Relaxed surfaces of AlN3Be3 (R3m)

Miller indices refer to the conventional cell with roughly a = 2.9 Å, c = 21.4 Å. A slab's termination, or an adsorbate's site, needn't be the most stable one. Unless it was free, the lattice is the bulk crystal's, which may come from another functional.

A (10-14) slab (5 Al, 15 Be and 15 N atoms), relaxed in r2SCAN with the first 10 atoms held:
35
Lattice="2.8357 0 0 0 7.9418 0 0 0 24.2529" pbc="T T F"
Be 1.418 1.393 10.581
Be 1.418 3.477 11.435
Be 0 5.461 11.436
N 1.418 6.529 11.851
N 0 3.935 12.126
Al 0 7.908 12.125
N 1.418 1.427 12.362
Be 0 2.406 12.818
Be 0 4.49 13.672
Be 1.418 6.473 13.673
Be 1.418 1.16 7.131
Be 0 3.52 7.159
N 1.418 4.509 7.316
N 0 1.849 7.436
Al 0 5.881 7.634
N 1.418 7.39 7.719
Be 0 0.262 8.304
Be 0 2.329 9.196
Be 1.418 4.443 9.197
N 0 5.542 9.545
N 1.418 2.897 9.804
Al 1.418 6.887 9.949
N 0 0.44 9.999
N 0 7.525 13.955
N 1.418 4.946 14.348
Al 1.418 0.831 14.498
N 0 2.403 14.585
Be 1.418 3.406 15.058
Be 1.418 5.618 15.939
N 1.418 0.627 16.469
Al 0 2.027 16.581
N 0 5.913 16.685
Be 0 7.501 16.673
N 1.418 3.403 16.853
Be 0 4.387 17.128

A (11-20) slab (8 Al, 24 Be and 24 N atoms), relaxed in r2SCAN:
56
Lattice="4.9116 0 0 1.6372 7.2353 0 0 0 23.8451" pbc="T T F"
Be 4.128 4.833 6.627
N 3.268 3.504 6.786
N 5.093 6.067 6.926
N 1.563 1.28 7.027
Be 3.125 1.885 6.992
Be 1.695 3.205 7.066
Al 1.702 7.216 7.134
Al 4.087 7.127 8.24
N 4.032 1.258 8.3
Be 4.029 3.373 8.335
N 5.677 3.601 8.314
Be 5.832 5.276 8.322
Be 0.771 1.9 8.42
N 2.437 6.136 8.461
Be 3.263 5.297 9.749
N 1.562 1.281 9.844
Be 3.177 1.924 9.807
Be 1.575 3.458 9.797
N 3.219 3.605 9.753
N 4.879 6.102 9.785
Al 6.514 7.223 9.856
N 4.027 1.245 11.189
Be 0.754 1.949 11.231
Be 4.028 3.494 11.197
N 5.667 3.629 11.215
Be 5.68 5.302 11.214
N 2.415 6.098 11.236
Al 4.039 7.234 11.185
Be 3.21 1.949 12.614
Be 1.572 3.494 12.648
N 3.211 3.629 12.63
Be 3.225 5.302 12.632
N 4.87 6.098 12.609
N 1.571 1.245 12.656
Al 6.495 7.234 12.66
N 4.018 1.281 14.001
Be 0.721 1.924 14.038
Be 4.031 3.458 14.048
Al 4.058 7.223 13.989
N 5.675 3.605 14.092
Be 5.719 5.297 14.096
N 2.424 6.102 14.06
Be 3.227 1.9 15.425
N 4.893 6.136 15.384
N 1.577 1.258 15.545
Be 1.574 3.373 15.51
N 3.221 3.601 15.531
Be 3.376 5.276 15.523
Al 1.632 7.127 15.605
Al 4.158 7.216 16.711
N 4.019 1.28 16.818
Be 4.151 3.205 16.779
Be 0.669 1.885 16.853
N 2.638 6.067 16.919
N 0.812 3.504 17.059
Be 1.673 4.833 17.218

A (10-17) slab (6 Al, 18 Be and 18 N atoms), relaxed in r2SCAN with the first 18 atoms held:
42
Lattice="2.8357 0 0 -1.4179 9.2296 0 0 0 25.1479" pbc="T T F"
Al 1.418 3.101 10.406
N 0 1.697 10.474
Be 1.418 5.636 10.487
Be 1.418 7.865 10.81
N 0 8.477 11.37
N 1.418 6.102 12.207
Be 0 2.085 12.255
Al 0 4.626 12.331
N 1.418 3.222 12.399
Be 0 7.161 12.412
Be 1.418 0.16 12.736
N 0 0.772 13.296
N 0 7.626 14.132
Be 1.418 3.61 14.181
N 0 4.747 14.324
Al 1.418 6.151 14.257
Be 1.418 8.686 14.337
Be 0 1.685 14.661
Be 1.418 5.249 7.03
N 0 5.395 7.441
N 1.418 2.99 8.395
Be 0 4.005 8.441
N 1.418 0.188 8.547
Al 0 1.622 8.521
Be 1.418 8.475 8.618
Be 0 6.404 8.782
N 1.418 6.994 9.376
N 0 4.596 10.29
Be 1.418 0.591 10.354
N 1.418 2.299 15.222
N 1.418 9.161 16.038
Al 0 7.696 16.126
Be 1.418 1.011 16.244
Be 0 5.132 16.28
N 1.418 6.292 16.3
Be 1.418 3.273 16.585
N 0 3.787 17.195
Be 1.418 6.896 17.895
Al 0 0.018 18.045
N 1.418 1.396 18.029
Be 0 2.444 18.037
N 0 7.799 18.143

A (1 0 -1 10) slab (7 Al, 21 Be and 21 N atoms), relaxed in r2SCAN with the first 19 atoms held:
49
Lattice="2.8357 0 0 0 10.9253 0 0 0 24.493" pbc="T T F"
N 1.418 1.29 10.272
Be 0 2.369 10.287
N 1.418 5.321 10.656
Al 0 10.785 10.654
Be 0 8.27 11.027
N 1.418 9.415 10.968
Be 1.418 6.46 11.839
N 0 3.13 11.898
Be 1.418 4.209 11.914
Al 1.418 1.7 12.281
N 0 7.161 12.283
N 0 0.33 12.595
Be 1.418 10.111 12.654
N 1.418 4.971 13.525
Be 0 6.05 13.54
Be 0 8.301 13.466
Al 0 3.54 13.907
N 1.418 9.001 13.909
N 1.418 2.17 14.221
Be 0 1.599 6.86
N 1.418 8.525 7.09
Be 0 9.426 7.193
N 1.418 1.644 7.32
Al 0 7.127 7.465
N 1.418 5.762 7.716
Be 0 4.837 7.984
Be 1.418 2.844 8.5
Be 1.418 0.48 8.595
N 0 10.351 8.62
N 0 3.514 8.967
Al 1.418 8.942 9.093
N 0 7.56 9.383
Be 1.418 6.455 9.463
Be 0 4.589 10.277
Be 0 1.111 14.477
N 0 6.832 15.104
Be 1.418 10.197 15.108
Be 1.418 7.9 15.151
Al 1.418 5.394 15.479
N 0 10.809 15.655
N 0 4.088 15.822
Be 1.418 2.959 16.107
Be 0 9.559 16.682
N 1.418 8.573 16.829
Be 0 1.263 17.012
Al 0 7.184 17.108
N 1.418 1.887 17.215
Be 0 4.813 17.364
N 1.418 5.82 17.429
